Relaxed structures from a DFT study of gaseous B(OEt)2; name: diethoxoboron

They can include metastable forms and fragments. An ion may have rearranged or come apart. Learned potentials proposed many of the starting structures.

The neutral form of B(OEt)2 (1 B, 4 C, 10 H and 2 O atoms, doublet), relaxed in ωB97X-D3(BJ):
17
pbc="F F F"
B 0.661 -0.959 0.849
C 1.902 1.805 -0.55
C 2.031 0.303 -0.726
O 0.815 -0.352 -0.352
H 1.736 2.059 0.509
H 1.054 2.192 -1.136
H 2.82 2.31 -0.889
H 2.864 -0.094 -0.123
H 2.218 0.045 -1.78
C -2.446 -0.271 0.591
C -1.646 -1.547 0.404
O -0.478 -1.552 1.245
H -2.735 -0.146 1.646
H -1.857 0.606 0.283
H -3.363 -0.302 -0.019
H -2.236 -2.429 0.696
H -1.34 -1.667 -0.648

The cation of B(OEt)2 (1 B, 4 C, 10 H and 2 O atoms, charge +1, singlet), relaxed in ωB97X-D3(BJ):
17
pbc="F F F"
B 0.557 -0.268 0.707
C 1.241 2.166 -0.895
C 2.168 0.979 -0.835
O 1.599 -0.092 0.026
H 1.086 2.61 0.101
H 0.271 1.9 -1.344
H 1.7 2.936 -1.534
H 3.138 1.203 -0.375
H 2.323 0.49 -1.805
C -1.903 -1.845 0.057
C -1.717 -1.198 1.405
O -0.419 -0.476 1.471
H -1.93 -1.097 -0.751
H -1.117 -2.59 -0.146
H -2.869 -2.373 0.052
H -2.465 -0.428 1.632
H -1.664 -1.916 2.233

The anion of B(OEt)2 (1 B, 4 C, 10 H and 2 O atoms, charge -1, singlet), relaxed in ωB97X-D3(BJ):
17
pbc="F F F"
B -0.434 0.223 -0.603
C 0.04 2.546 1.799
C -0.984 2.176 0.731
O -1.046 0.787 0.543
H 0.045 3.637 1.984
H 1.045 2.237 1.47
H -0.182 2.03 2.748
H -1.989 2.534 1.038
H -0.724 2.672 -0.223
C 1.168 -2.729 -0.956
C -0.084 -2.021 -1.464
O -0.625 -1.175 -0.483
H 0.952 -3.288 -0.03
H 1.948 -1.985 -0.73
H 1.559 -3.436 -1.711
H 0.161 -1.435 -2.37
H -0.85 -2.773 -1.741
